Relaxed structures from a DFT study of interstitial H near the interface of SiO2 on Si0.75Ge0.25(001) strained to Si

They can include metastable forms and reference structures, such as a clean host or a free molecule. Learned potentials proposed many of the starting structures, and made any amorphous part.

A periodic cell (Ge20H7O69Si113, charge +1), relaxed in r2SCAN:
209
Lattice="10.8886 0 0 0 10.8886 0 0.5327 0.1803 30.2467" pbc="T T T"
O 2.793 8.203 0.128
O 8.312 2.708 0.226
Si 1.635 7.121 0.612
Si 3.925 9.319 0.614
Si 1.29 1.306 0.717
Si 4.4 4.125 0.655
Si 7.238 1.57 0.776
Si 9.428 3.773 0.83
Si 7.454 7.392 0.759
Si 9.141 9.118 0.755
Si 2.8 5.426 1.844
Si 5.572 8.211 1.933
Si 2.829 0.047 1.962
Si 8.326 5.534 1.958
Si 0.091 8.225 1.984
Si 5.679 2.779 2.064
Si 8.285 10.86 2.102
Si 0.04 2.619 2.177
Si 4.21 1.409 3.328
Si 1.494 4.082 3.32
Si 4.199 6.785 3.256
Si 1.472 9.572 3.349
Si 7.004 4.162 3.397
Si 9.697 6.814 3.379
Si 6.843 9.556 3.406
Si 9.609 1.288 3.523
Si 2.87 2.767 4.709
Ge 5.532 5.457 4.741
Si 2.868 8.182 4.654
Si 8.289 8.193 4.709
Ge 5.505 0.029 4.791
Si 8.309 2.766 4.783
Ge 0.137 5.421 4.764
Ge 0.123 10.834 4.845
Ge 1.535 6.844 6.131
Ge 6.94 6.848 6.147
Si 4.151 9.507 6.142
Ge 1.517 1.407 6.155
Ge 6.928 1.417 6.177
Si 4.189 4.085 6.153
Si 9.66 4.067 6.183
Si 9.606 9.484 6.188
Si 8.299 5.437 7.522
Si 2.868 5.453 7.54
Si 5.54 8.201 7.529
Si 11 8.161 7.531
Si 2.841 10.88 7.533
Si 8.29 10.892 7.546
Si 11.012 2.734 7.561
Si 5.544 2.764 7.55
Si 4.182 1.386 8.873
Si 9.636 1.375 8.918
Si 1.512 4.077 8.895
Si 6.946 4.09 8.901
Si 4.203 6.836 8.911
Si 9.649 6.797 8.882
Si 1.474 9.522 8.889
Si 6.913 9.541 8.895
Si 8.291 8.168 10.22
Si 2.878 2.744 10.272
Si 8.298 2.752 10.293
Ge 5.57 5.445 10.293
Ge 11 5.408 10.272
Si 2.847 8.206 10.275
Ge 5.521 10.915 10.271
Ge 10.992 10.866 10.299
Si 9.59 9.477 11.646
Ge 1.529 1.378 11.684
Ge 6.89 1.421 11.701
Si 4.216 4.072 11.695
Si 9.654 4.068 11.708
Ge 1.511 6.797 11.672
Ge 6.975 6.836 11.7
Si 4.162 9.571 11.686
Si 10.93 8.104 13.004
Si 5.554 8.239 13.001
Si 8.22 10.829 12.987
Si 11.035 2.723 13.057
Si 2.907 5.435 13.067
Si 8.333 5.435 13.101
Si 2.854 10.909 13.137
Si 5.537 2.786 13.16
Si 9.599 1.291 14.258
Si 1.409 9.432 14.309
Si 1.553 4.065 14.414
Si 4.265 6.885 14.372
Si 6.877 9.535 14.431
Si 6.976 4.134 14.507
Si 9.647 6.802 14.504
Si 4.185 1.425 14.558
Si 10.895 10.755 15.588
Si 8.369 2.652 15.715
Si 2.793 8.156 15.689
Ge 11.087 5.413 15.832
Ge 5.767 5.736 15.845
Si 8.278 8.233 15.803
Si 3.037 2.985 15.94
Ge 5.575 10.923 15.909
O 1.084 0.895 16.28
Si 10.079 3.61 16.993
Si 4.207 4.608 17.098
Si 1.813 6.582 17.129
Si 3.939 9.613 17.074
Si 9.418 9.769 17.109
Si 7.289 1.165 17.168
Si 0.829 2.006 17.431
O 2.333 2.627 17.442
Ge 6.937 7.186 17.482
O 3.026 5.614 17.661
O 8.366 10.914 17.67
H 3.018 10.527 17.806
O 5 3.984 18.382
H 9.659 3.963 18.363
O 1.116 7.24 18.45
O 9.99 8.985 18.44
O 6.788 2.01 18.479
Si 5.317 8.552 18.577
O 0.373 1.195 18.759
Si 6.312 3.415 19.124
O 7.541 4.483 19.152
O 9.601 6.416 19.163
Si 10.632 7.68 19.168
Si 8.017 6.036 19.346
O 5.897 9.85 19.429
O 4.736 7.52 19.732
Si 10.992 1.2 20.34
O 5.865 3.14 20.646
O 9.397 1.144 20.692
O 11.009 8.12 20.685
O 0.754 2.545 20.926
O 7.776 6.351 20.946
Si 5.669 10.37 20.943
O 0.767 10.738 20.959
O 4.729 0.782 21.097
Si 4.564 7.644 21.337
O 3.33 2.926 21.45
O 7.11 10.785 21.513
Si 4.811 2.33 21.551
O 1.632 4.925 21.644
Si 10.993 9.424 21.635
O 3.044 7.25 21.724
Si 8.632 0.252 21.809
O 4.962 9.16 21.773
Si 1.813 3.31 21.859
O 9.446 9.761 22.007
O 5.516 6.618 22.146
Si 7.038 6.148 22.368
Si 2.359 6.045 22.55
O 7.09 4.611 22.925
O 0.889 9.126 23.013
O 5.424 2.49 23.064
O 8.637 1.097 23.194
O 1.456 2.855 23.373
O 3.516 5.235 23.353
O 7.675 7.081 23.541
O 1.372 6.642 23.682
Si 6.31 3.564 23.883
H 1.949 3.265 24.091
Si 0.708 8.026 24.174
O 10.044 7.729 24.432
Si 8.101 1.236 24.683
O 7.361 2.703 24.841
O 5.39 4.396 24.921
Si 3.96 5.148 24.887
Si 8.568 7.324 24.853
O 7.155 10.888 25.128
O 1.347 8.559 25.544
O 2.787 4.245 25.572
O 4.073 6.609 25.551
O 9.412 1.372 25.656
O 8.623 5.912 25.701
O 8.001 8.484 25.837
O 5.46 8.86 25.943
H 2.796 10.587 26.018
Si 6.884 9.622 26.131
H 8.351 3.327 26.241
O 0.714 2.866 26.456
Si 4.56 7.697 26.648
Si 2.138 9.436 26.646
Si 10.21 2.156 26.795
Si 2.09 3.638 26.887
O 9.094 3.566 26.87
Si 8.908 5.316 27.154
O 3.267 8.435 27.285
O 3.123 2.616 27.571
O 6.947 10.234 27.63
O 5.295 4.17 27.653
O 1.084 9.995 27.748
O 10.246 5.901 27.794
O 5.425 6.862 27.751
O 1.75 4.842 27.892
O 5.385 1.469 27.961
O 10.337 1.207 28.071
O 7.603 5.362 28.061
Si 4.576 2.831 28.262
Si 6 5.47 28.347
Si 6.153 0.248 28.724
Si 0.605 5.523 28.802
Si 11.03 10.775 28.804
O 9.918 9.769 29.408
O 1.286 6.775 29.54
O 5.097 10.194 29.506
H 7.714 7.349 29.563
O 7.217 0.949 29.703
O 4.425 3.138 29.838
O 10.858 4.42 29.775
O 5.762 5.384 29.942
H 2.346 2.449 29.989
O 0.97 0.397 30.071

A periodic cell (Ge20H7O69Si113, charge +1), relaxed in r2SCAN:
209
Lattice="10.8886 0 0 0 10.8886 0 0.5327 0.1803 30.2467" pbc="T T T"
O 2.82 8.214 0.144
O 8.314 2.721 0.268
Si 4.411 4.104 0.628
Si 1.667 7.118 0.603
Si 3.942 9.334 0.63
Si 1.289 1.319 0.715
Si 7.251 1.572 0.802
Si 7.453 7.398 0.772
Si 9.151 9.116 0.755
Si 9.404 3.806 0.878
Si 2.822 5.419 1.835
Si 2.827 0.059 1.966
Si 8.296 5.546 2.003
Si 0.1 8.211 1.974
Si 5.581 8.222 1.95
Si 5.673 2.773 2.071
Si 8.301 10.856 2.113
Si 0.043 2.633 2.181
Si 4.207 1.411 3.339
Si 1.504 4.088 3.321
Si 4.204 6.785 3.259
Si 1.471 9.57 3.344
Si 6.98 4.164 3.419
Si 9.699 6.822 3.39
Si 6.853 9.563 3.421
Si 9.618 1.295 3.528
Si 2.87 2.773 4.718
Si 2.868 8.183 4.652
Si 8.296 8.2 4.723
Ge 5.507 0.033 4.799
Si 8.306 2.768 4.786
Ge 0.142 5.424 4.767
Ge 5.52 5.462 4.76
Ge 0.127 10.834 4.847
Ge 1.535 6.849 6.135
Si 4.151 9.508 6.144
Ge 1.518 1.408 6.159
Ge 6.928 1.422 6.184
Si 4.181 4.09 6.168
Si 9.66 4.071 6.183
Ge 6.942 6.851 6.154
Si 9.609 9.492 6.198
Si 8.3 5.439 7.527
Si 2.862 5.459 7.549
Si 5.539 8.204 7.534
Si 11.001 8.166 7.538
Si 2.842 10.882 7.536
Si 11.01 2.735 7.563
Si 5.543 2.769 7.557
Si 8.289 10.898 7.553
Si 4.182 1.39 8.877
Si 9.634 1.381 8.924
Si 1.506 4.08 8.9
Si 6.945 4.094 8.906
Si 4.201 6.841 8.916
Si 9.647 6.801 8.887
Si 1.474 9.526 8.894
Si 6.911 9.545 8.899
Si 8.289 8.171 10.224
Si 2.876 2.748 10.274
Si 8.295 2.756 10.298
Ge 5.567 5.448 10.297
Ge 10.996 5.412 10.277
Si 2.845 8.21 10.28
Ge 5.52 10.918 10.275
Ge 10.99 10.87 10.303
Si 9.59 9.48 11.65
Ge 1.527 1.384 11.688
Ge 6.888 1.421 11.707
Si 4.211 4.076 11.699
Si 9.65 4.073 11.711
Ge 1.508 6.8 11.677
Ge 6.97 6.84 11.703
Si 4.158 9.577 11.689
Si 10.93 8.109 13.01
Si 5.546 8.243 13.002
Si 8.222 10.832 12.993
Si 11.034 2.732 13.058
Si 2.902 5.44 13.074
Si 8.328 5.439 13.102
Si 2.85 10.913 13.141
Si 5.529 2.785 13.161
Si 9.605 1.296 14.259
Si 1.407 9.439 14.318
Si 1.545 4.073 14.423
Si 4.254 6.895 14.378
Si 6.871 9.536 14.429
Si 6.969 4.134 14.5
Si 9.644 6.804 14.504
Si 4.175 1.429 14.565
Si 10.89 10.756 15.596
Si 8.365 2.656 15.705
Si 2.785 8.164 15.708
Ge 11.081 5.424 15.844
Ge 5.755 5.73 15.834
Si 8.267 8.226 15.799
Si 3.02 2.986 15.949
Ge 5.57 10.923 15.905
O 1.07 0.873 16.334
Si 10.067 3.616 16.991
Si 7.289 1.163 17.147
Si 4.192 4.616 17.092
Si 3.948 9.614 17.09
Si 9.405 9.761 17.098
Si 1.802 6.594 17.154
Si 0.811 2.014 17.451
O 2.316 2.634 17.455
Ge 6.937 7.161 17.473
O 3.018 5.621 17.674
O 8.362 10.914 17.663
H 3.04 10.525 17.842
O 5 3.992 18.369
H 9.643 3.966 18.36
O 9.979 8.984 18.433
O 6.786 2.008 18.459
O 1.109 7.244 18.488
Si 5.331 8.523 18.569
O 0.349 1.245 18.805
Si 6.309 3.412 19.099
O 7.539 4.473 19.169
O 9.591 6.416 19.175
Si 10.611 7.689 19.181
Si 8.009 6.03 19.354
O 5.952 9.794 19.439
O 4.737 7.491 19.721
Si 10.921 1.218 20.372
O 5.842 3.108 20.613
O 9.317 1.15 20.703
O 10.933 8.147 20.708
Si 5.632 10.341 20.923
O 4.667 0.746 20.986
O 0.636 2.558 21.024
O 7.772 6.334 20.963
O 0.692 10.756 20.992
O 3.271 2.911 21.288
Si 4.534 7.623 21.32
Si 4.736 2.289 21.435
O 7.032 10.801 21.572
O 1.56 4.88 21.733
O 3.016 7.194 21.677
O 4.891 9.153 21.749
Si 10.929 9.439 21.673
Si 8.559 0.276 21.835
Si 1.806 3.27 21.869
O 9.389 9.803 22.08
O 5.514 6.643 22.156
Si 7.022 6.14 22.376
Si 2.343 6.025 22.565
O 7.003 4.562 22.877
O 5.309 2.433 22.978
O 0.843 9.126 23.033
O 8.547 1.179 23.207
O 3.533 5.237 23.333
O 1.817 2.725 23.393
O 7.682 6.975 23.597
O 1.395 6.658 23.704
Si 6.12 3.561 23.757
H 1.09 2.873 24
Si 0.693 8.023 24.2
O 10.033 7.691 24.439
Si 8.147 1.161 24.738
O 7.152 2.614 24.849
O 5.302 4.314 24.904
Si 3.911 5.173 24.887
Si 8.594 7.206 24.915
O 7.247 10.802 25.177
O 4.169 6.645 25.473
O 1.328 8.571 25.56
O 9.394 1.494 25.673
O 2.732 4.41 25.651
O 8.704 5.792 25.721
H 7.007 2.935 25.759
O 8.008 8.368 25.897
O 5.484 8.871 26.006
H 2.83 10.55 26.057
Si 6.941 9.543 26.205
O 0.788 2.759 26.358
Si 4.587 7.672 26.654
Si 2.151 9.406 26.676
Si 10.208 2.264 26.867
Si 2.086 3.606 26.876
O 9.32 3.597 27.162
Si 9.014 5.208 27.207
O 3.268 8.369 27.279
O 3.21 2.619 27.479
O 5.442 4.108 27.623
O 5.434 6.804 27.738
O 7.018 10.199 27.68
O 10.284 6.014 27.815
O 1.12 9.958 27.795
O 5.446 1.44 27.926
O 10.375 1.184 28.048
O 1.68 4.691 27.983
O 7.675 5.404 28.078
Si 4.635 2.812 28.222
Si 6.084 5.442 28.339
Si 6.194 0.234 28.741
Si 0.598 5.546 28.819
Si 11.044 10.775 28.806
O 9.923 9.775 29.414
O 1.38 6.775 29.505
O 5.117 10.198 29.514
H 7.706 7.345 29.581
O 7.231 0.957 29.725
O 4.445 3.126 29.792
O 10.809 4.542 29.864
O 5.788 5.355 29.926
H 2.352 2.45 29.976
O 0.971 0.397 30.087

A periodic cell (Ge20H7O69Si113, charge +1), relaxed in r2SCAN:
209
Lattice="10.8886 0 0 0 10.8886 0 0.5327 0.1803 30.2467" pbc="T T T"
O 2.812 8.199 0.153
O 8.331 2.703 0.251
Si 4.405 4.117 0.593
Si 1.652 7.101 0.567
Si 3.938 9.32 0.605
Si 1.272 1.266 0.671
Si 7.249 1.558 0.736
Si 7.444 7.362 0.737
Si 9.135 9.088 0.722
Si 9.445 3.78 0.817
Si 2.817 5.414 1.829
Si 5.581 8.198 1.928
Si 2.821 0.039 1.952
Si 5.674 2.766 2.031
Si 8.313 5.518 1.961
Si 0.09 8.198 1.958
Si 8.294 10.841 2.081
Si 0.06 2.607 2.156
Si 4.2 6.775 3.236
Si 4.211 1.401 3.299
Si 1.505 4.071 3.295
Si 1.468 9.551 3.319
Si 6.99 4.143 3.374
Si 9.696 6.801 3.36
Si 6.852 9.546 3.388
Si 9.617 1.28 3.487
Si 2.868 8.17 4.649
Si 2.874 2.757 4.701
Ge 0.141 5.407 4.748
Ge 5.531 5.449 4.733
Si 8.295 8.183 4.706
Si 8.308 2.752 4.77
Ge 0.122 10.818 4.829
Ge 5.506 10.911 4.774
Ge 1.516 1.391 6.133
Si 4.191 4.077 6.138
Ge 1.533 6.828 6.116
Ge 6.941 6.835 6.132
Si 4.156 9.5 6.123
Ge 6.928 1.403 6.159
Si 9.663 4.057 6.161
Si 9.61 9.476 6.176
Si 5.548 2.756 7.545
Si 2.868 5.443 7.539
Si 8.304 5.426 7.519
Si 5.54 8.192 7.525
Si 11.005 8.151 7.53
Si 2.845 10.87 7.529
Si 8.29 10.883 7.545
Si 11.013 2.722 7.555
Si 4.184 1.38 8.861
Si 9.636 1.367 8.909
Si 1.513 4.065 8.885
Si 6.949 4.08 8.891
Si 4.203 6.827 8.901
Si 9.65 6.789 8.873
Si 1.479 9.511 8.88
Si 6.914 9.531 8.887
Si 8.292 8.157 10.224
Si 2.881 2.735 10.277
Si 8.297 2.742 10.298
Ge 5.573 5.438 10.295
Ge 11.004 5.402 10.275
Si 2.848 8.195 10.282
Ge 5.523 10.909 10.272
Ge 10.995 10.858 10.299
Si 9.595 9.47 11.644
Ge 1.532 1.367 11.68
Ge 6.886 1.415 11.703
Si 4.219 4.066 11.692
Si 9.655 4.061 11.704
Ge 1.513 6.787 11.675
Ge 6.976 6.828 11.699
Si 4.164 9.565 11.681
Si 10.934 8.1 13.016
Si 5.555 8.234 13.008
Si 8.221 10.82 12.991
Si 11.038 2.715 13.059
Si 2.91 5.427 13.079
Si 8.335 5.428 13.107
Si 2.857 10.902 13.143
Si 5.536 2.782 13.172
Si 9.6 1.286 14.253
Si 1.419 9.427 14.318
Si 1.553 4.053 14.417
Si 4.266 6.882 14.378
Si 6.881 9.526 14.435
Si 6.976 4.133 14.513
Si 9.647 6.796 14.507
Si 4.182 1.418 14.564
Si 10.895 10.75 15.594
Si 8.376 2.648 15.713
Si 2.803 8.156 15.708
Ge 11.09 5.406 15.833
Si 8.274 8.219 15.814
Ge 5.77 5.744 15.855
Ge 5.579 10.917 15.912
Si 3.025 2.97 15.96
O 1.069 0.905 16.278
Si 10.077 3.612 16.998
Si 4.208 4.602 17.096
Si 1.813 6.577 17.138
Si 3.954 9.613 17.095
Si 9.422 9.755 17.113
Si 7.297 1.161 17.165
Si 0.81 1.994 17.456
O 2.318 2.616 17.453
Ge 6.943 7.182 17.508
O 3.026 5.605 17.653
O 8.367 10.902 17.652
H 3.018 10.542 17.787
O 5.021 3.978 18.354
H 9.643 3.984 18.355
O 1.107 7.224 18.447
O 9.997 8.967 18.427
O 6.801 2.014 18.458
Si 5.341 8.574 18.614
O 11.199 1.173 18.753
Si 6.322 3.411 19.123
O 7.55 4.48 19.141
O 9.595 6.419 19.183
Si 10.635 7.676 19.189
Si 8.016 6.028 19.388
O 5.928 9.874 19.443
O 4.76 7.536 19.746
Si 10.926 1.231 20.351
O 5.849 3.124 20.62
O 9.336 1.185 20.71
O 11.039 8.14 20.68
O 0.689 2.61 20.845
O 4.645 0.807 21.011
O 7.747 6.341 20.965
Si 5.635 10.425 20.951
O 0.704 10.777 20.98
O 3.261 2.991 21.238
Si 4.558 7.676 21.358
Si 4.713 2.359 21.476
O 1.582 4.979 21.607
Si 10.93 9.446 21.636
O 7.038 10.907 21.558
O 3.033 7.274 21.694
Si 8.592 0.267 21.838
Si 1.775 3.361 21.773
O 4.93 9.206 21.761
O 9.347 9.724 21.866
O 5.514 6.675 22.177
Si 7.012 6.124 22.404
Si 2.325 6.082 22.531
O 6.994 4.565 22.86
O 5.216 2.537 23.005
O 0.768 9.175 23.041
O 8.729 0.99 23.267
O 1.493 2.825 23.266
O 3.47 5.256 23.325
O 1.346 6.708 23.637
O 7.689 6.996 23.585
Si 6.21 3.52 23.833
H 1.871 3.276 24.028
Si 0.654 8.05 24.197
O 10.011 7.721 24.493
Si 8.083 1.224 24.721
O 7.213 2.588 24.687
O 5.342 4.39 24.886
Si 3.911 5.128 24.865
Si 8.561 7.228 24.93
O 7.162 10.824 25.128
O 2.753 4.201 25.526
O 1.348 8.592 25.535
H 11.059 5.009 25.609
O 4.027 6.582 25.55
O 9.312 1.423 25.752
O 8.623 5.826 25.751
O 7.956 8.396 25.886
O 5.429 8.838 25.929
Si 6.871 9.572 26.123
H 2.814 10.591 26.073
O 0.768 2.629 26.417
Si 4.544 7.665 26.636
Si 2.144 9.428 26.662
Si 2.009 3.583 26.818
Si 10.146 2.223 26.87
O 9.346 3.591 27.236
Si 8.984 5.179 27.191
O 3.259 8.407 27.296
O 3.111 2.636 27.546
O 5.301 4.161 27.64
O 6.917 10.193 27.632
O 5.424 6.842 27.737
O 1.103 9.957 27.795
O 1.654 4.772 27.852
O 10.17 6.042 27.924
O 5.364 1.462 27.963
O 10.318 1.176 28.113
O 7.629 5.346 28.078
Si 4.555 2.838 28.218
Si 6.044 5.452 28.302
Si 6.148 0.245 28.691
Si 0.577 5.546 28.759
Si 11.008 10.759 28.786
O 9.902 9.726 29.397
O 1.368 6.76 29.492
O 5.102 10.21 29.525
H 7.695 7.311 29.55
O 7.218 0.936 29.688
O 4.4 3.13 29.817
H 2.329 2.372 29.914
O 10.917 4.491 29.856
O 5.763 5.381 29.917
O 0.918 0.324 30.124

A periodic cell (Ge20H7O69Si113, charge -1), relaxed in r2SCAN:
209
Lattice="10.8886 0 0 0 10.8886 0 0.5327 0.1803 30.2467" pbc="T T T"
O 2.834 8.177 0.171
O 8.34 2.683 0.252
Si 4.398 4.074 0.632
Si 1.676 7.079 0.594
Si 3.964 9.304 0.606
Si 1.283 1.266 0.695
Si 7.26 1.53 0.736
Si 9.157 9.081 0.739
Si 9.449 3.756 0.838
Si 7.46 7.361 0.751
Si 2.815 5.385 1.847
Si 2.839 0.027 1.946
Si 5.591 8.185 1.938
Si 5.694 2.739 2.039
Si 8.323 5.506 1.958
Si 0.108 8.182 1.96
Si 8.299 10.827 2.087
Si 0.049 2.583 2.181
Si 4.208 6.756 3.249
Si 4.218 1.389 3.313
Si 1.497 4.054 3.318
Si 1.48 9.544 3.327
Si 7.001 4.132 3.385
Si 9.702 6.791 3.366
Si 6.856 9.536 3.402
Si 9.612 1.257 3.517
Si 2.875 8.16 4.64
Si 2.879 2.747 4.702
Ge 5.537 5.431 4.734
Si 8.3 8.175 4.703
Si 8.313 2.744 4.772
Ge 0.137 5.398 4.755
Ge 0.131 10.804 4.832
Ge 5.509 10.898 4.779
Ge 1.518 1.387 6.143
Si 4.189 4.071 6.149
Ge 1.534 6.828 6.119
Ge 6.943 6.83 6.136
Si 4.152 9.491 6.131
Ge 6.926 1.403 6.167
Si 9.658 4.051 6.174
Si 9.611 9.468 6.184
Si 5.545 2.751 7.543
Si 2.866 5.443 7.531
Si 8.3 5.424 7.516
Si 11.003 8.146 7.525
Si 5.541 8.188 7.519
Si 2.842 10.866 7.523
Si 8.291 10.881 7.537
Si 11.013 2.72 7.55
Si 4.179 1.378 8.864
Si 9.632 1.369 8.91
Si 1.507 4.07 8.887
Si 6.943 4.082 8.895
Si 4.197 6.83 8.902
Si 9.646 6.788 8.876
Si 1.472 9.512 8.881
Si 6.91 9.534 8.886
Si 8.288 8.163 10.212
Si 2.876 2.74 10.262
Si 8.293 2.747 10.288
Ge 5.566 5.442 10.284
Ge 10.997 5.404 10.269
Si 2.842 8.201 10.271
Ge 5.518 10.91 10.264
Ge 10.989 10.861 10.288
Si 9.584 9.479 11.637
Ge 1.523 1.377 11.672
Ge 6.879 1.422 11.699
Si 4.207 4.076 11.685
Si 9.645 4.069 11.703
Ge 1.5 6.8 11.674
Ge 6.966 6.838 11.692
Si 4.155 9.571 11.679
Si 11.03 2.725 13.043
Si 10.92 8.116 13.007
Si 5.545 8.243 12.996
Si 8.212 10.829 12.98
Si 2.901 5.44 13.065
Si 8.322 5.441 13.095
Si 2.847 10.913 13.13
Si 5.524 2.797 13.156
Si 9.593 1.297 14.242
Si 1.402 9.446 14.313
Si 1.541 4.069 14.404
Si 4.257 6.894 14.372
Si 6.868 9.537 14.427
Si 6.958 4.152 14.504
Si 9.624 6.819 14.501
Si 4.169 1.437 14.552
Si 10.877 10.767 15.588
Si 8.364 2.667 15.688
Si 2.793 8.174 15.692
Ge 11.077 5.431 15.805
Si 8.241 8.227 15.819
Si 3.01 2.989 15.945
Ge 5.76 5.762 15.855
Ge 5.571 10.943 15.89
O 1.039 0.916 16.3
Si 10.055 3.646 16.971
Si 7.286 1.188 17.146
Si 4.195 4.617 17.087
Si 1.797 6.594 17.117
Si 3.937 9.65 17.066
Si 9.396 9.77 17.096
Si 0.783 2.036 17.448
O 2.297 2.643 17.44
Ge 6.906 7.209 17.537
O 3.005 5.618 17.638
O 8.35 10.925 17.642
H 2.993 10.584 17.74
H 9.6 4.024 18.32
O 6.796 2.054 18.434
O 5.001 4.003 18.357
O 1.077 7.234 18.423
O 9.978 8.987 18.41
Si 5.281 8.613 18.614
O 11.162 1.262 18.767
Si 6.305 3.437 19.124
O 7.525 4.513 19.167
O 9.568 6.446 19.184
Si 10.614 7.697 19.177
Si 7.991 6.063 19.432
O 5.883 9.897 19.458
O 4.619 7.599 19.717
Si 10.9 1.281 20.367
O 5.831 3.112 20.61
O 9.312 1.219 20.731
O 11.041 8.173 20.652
O 0.667 2.645 20.898
O 0.689 10.812 20.941
O 7.744 6.385 21.001
Si 5.611 10.425 20.98
O 4.62 0.811 21.059
O 3.245 3.024 21.244
Si 4.49 7.675 21.346
Si 4.694 2.376 21.491
Si 10.932 9.476 21.613
O 7.025 10.91 21.563
O 1.548 5.006 21.694
O 2.967 7.309 21.736
Si 1.768 3.39 21.818
O 4.918 9.19 21.774
O 9.348 9.742 21.84
Si 8.579 0.276 21.852
O 5.439 6.598 22.049
Si 6.964 6.195 22.443
Si 2.264 6.138 22.615
O 6.973 4.62 22.898
O 5.203 2.578 23.008
O 0.807 9.231 22.991
O 8.726 0.986 23.282
O 1.532 2.817 23.306
O 3.425 5.317 23.394
O 7.426 7.177 23.626
H 9.462 6.164 23.733
O 1.284 6.785 23.71
Si 6.21 3.545 23.849
H 1.944 3.249 24.063
Si 0.689 8.204 24.245
Si 8.072 1.201 24.743
O 7.191 2.566 24.681
Si 8.743 7.084 24.717
O 10.086 8.102 24.771
O 5.317 4.375 24.915
Si 3.902 5.139 24.916
O 7.199 10.784 25.152
O 1.625 8.789 25.42
O 2.738 4.193 25.557
O 4.02 6.566 25.638
O 9.308 1.46 25.759
O 8.639 5.823 25.844
O 7.956 8.257 25.823
O 5.437 8.836 25.977
Si 6.962 9.453 26.101
H 2.991 10.702 26.334
O 0.768 2.663 26.409
Si 4.578 7.666 26.69
Si 2.259 9.492 26.719
Si 10.15 2.239 26.885
Si 2.042 3.545 26.858
O 9.386 3.613 27.278
Si 8.957 5.199 27.259
O 3.293 8.4 27.372
O 3.14 2.601 27.579
O 6.98 10.132 27.623
O 5.316 4.136 27.677
O 1.641 4.753 27.846
O 5.445 6.823 27.79
O 1.103 9.932 27.782
O 5.404 1.421 27.961
O 10.186 6.025 27.977
O 10.349 1.173 28.107
Si 4.598 2.792 28.244
O 7.634 5.297 28.2
Si 6.045 5.432 28.358
Si 6.202 0.185 28.666
Si 0.59 5.518 28.797
Si 11.03 10.751 28.783
O 9.927 9.734 29.417
O 1.402 6.723 29.517
O 5.141 10.171 29.519
H 7.699 7.321 29.566
O 7.247 0.9 29.683
O 4.438 3.071 29.842
O 10.958 4.451 29.893
H 2.333 2.413 29.971
O 5.726 5.364 29.963
O 0.966 0.33 30.1
